Relaxed crystal structures

MnSiP2 (I-42d), relaxed in r2SCAN:
{"group": "I-42d", "cell": {"a": 5.52, "c": 10.275}, "sites": [["Mn", "4a", 0, 0, 0], ["Si", "4b", 0, 0, 0.5], ["P", "8d", 0.2766, 0.25, 0.125]]}

MnGa4P5 (I-4), relaxed in r2SCAN:
{"group": "I-4", "cell": {"a": 8.655, "c": 5.436}, "sites": [["Mn", "2a", 0, 0, 0], ["Ga", "8g", 0.1998, 0.3999, 0.0006], ["P", "8g", 0.1007, 0.2003, 0.2506], ["P", "2d", 0, 0.5, 0.75]]}

Li3MnP2 (I-42d), relaxed in r2SCAN:
{"group": "I-42d", "cell": {"a": 5.821, "c": 11.499}, "sites": [["Mn", "4a", 0, 0, 0], ["Li", "4b", 0, 0, 0.5], ["Li", "8c", 0, 0, 0.2582], ["P", "8d", 0.2226, 0.25, 0.125]]}

NaLi2MnP2 (I-42d), relaxed in r2SCAN:
{"group": "I-42d", "cell": {"a": 6.067, "c": 11.867}, "sites": [["Mn", "4a", 0, 0, 0], ["Na", "4b", 0, 0, 0.5], ["Li", "8c", 0, 0, 0.2551], ["P", "8d", 0.1971, 0.25, 0.125]]}

Li2MnCuP2 (I-42d), relaxed in r2SCAN:
{"group": "I-42d", "cell": {"a": 5.643, "c": 11.231}, "sites": [["Mn", "4a", 0, 0, 0], ["Cu", "4b", 0, 0, 0.5], ["Li", "8c", 0, 0, 0.2547], ["P", "8d", 0.2507, 0.25, 0.125]]}

Li5Mn2CuP4 (I-4), relaxed in r2SCAN:
{"group": "I-4", "cell": {"a": 5.723, "c": 11.362}, "sites": [["Mn", "2a", 0, 0, 0], ["Mn", "2c", 0, 0.5, 0.25], ["Cu", "2b", 0, 0, 0.5], ["Li", "2d", 0, 0.5, 0.75], ["Li", "4e", 0, 0, 0.2554], ["Li", "4f", 0, 0.5, 0.5098], ["P", "8g", 0.2376, 0.263, 0.1199]]}

Li5Mn2P4 (I-4), relaxed in r2SCAN:
{"group": "I-4", "cell": {"a": 5.884, "c": 11.089}, "sites": [["Mn", "2a", 0, 0, 0], ["Mn", "2c", 0, 0.5, 0.25], ["Li", "2d", 0, 0.5, 0.75], ["Li", "4e", 0, 0, 0.2952], ["Li", "4f", 0, 0.5, 0.5079], ["P", "8g", 0.2003, 0.2309, 0.1318]]}

MnFe2P (I-4), relaxed in r2SCAN:
{"group": "I-4", "cell": {"a": 9.152, "c": 4.553}, "sites": [["Fe", "8g", 0.0802, 0.1054, 0.2344], ["Mn", "8g", 0.3608, 0.0376, 0.9921], ["Fe", "8g", 0.1622, 0.2139, 0.7549], ["P", "8g", 0.2922, 0.0525, 0.4888]]}

Li5Mn2AgP4 (I-4), relaxed in r2SCAN:
{"group": "I-4", "cell": {"a": 5.826, "c": 11.527}, "sites": [["Mn", "2a", 0, 0, 0], ["Mn", "2c", 0, 0.5, 0.25], ["Ag", "2b", 0, 0, 0.5], ["Li", "2d", 0, 0.5, 0.75], ["Li", "4e", 0, 0, 0.2603], ["Li", "4f", 0, 0.5, 0.508], ["P", "8g", 0.2229, 0.2494, 0.1252]]}

Li2MnAgP2 (I-42d), relaxed in r2SCAN:
{"group": "I-42d", "cell": {"a": 5.831, "c": 11.571}, "sites": [["Mn", "4a", 0, 0, 0], ["Ag", "4b", 0, 0, 0.5], ["Li", "8c", 0, 0, 0.2604], ["P", "8d", 0.2227, 0.25, 0.125]]}

Li2MnAgP2 (P4/nmm), relaxed in r2SCAN:
{"group": "P4/nmm", "origin": 1, "cell": {"a": 4.143, "c": 11.889}, "sites": [["Mn", "2a", 0, 0, 0], ["Ag", "2b", 0, 0, 0.5], ["Li", "4f", 0, 0, 0.2482], ["P", "2c", 0, 0.5, 0.1126], ["P", "2c", 0, 0.5, 0.6274]]}

Li2MnAgP2 (P42/mcm), relaxed in r2SCAN:
{"group": "P4_2/mcm", "cell": {"a": 5.849, "c": 5.775}, "sites": [["Mn", "2b", 0, 0, 0.25], ["Ag", "2d", 0.5, 0.5, 0.25], ["Li", "4e", 0, 0.5, 0.25], ["P", "4i", 0.23, 0.23, 0]]}

Li2MnAgP2 (P-4m2), relaxed in r2SCAN:
{"group": "P-4m2", "cell": {"a": 4.106, "c": 5.848}, "sites": [["Mn", "1a", 0, 0, 0], ["Ag", "1c", 0.5, 0.5, 0.5], ["Li", "1b", 0.5, 0.5, 0], ["Li", "1d", 0, 0, 0.5], ["P", "2g", 0, 0.5, 0.2298]]}
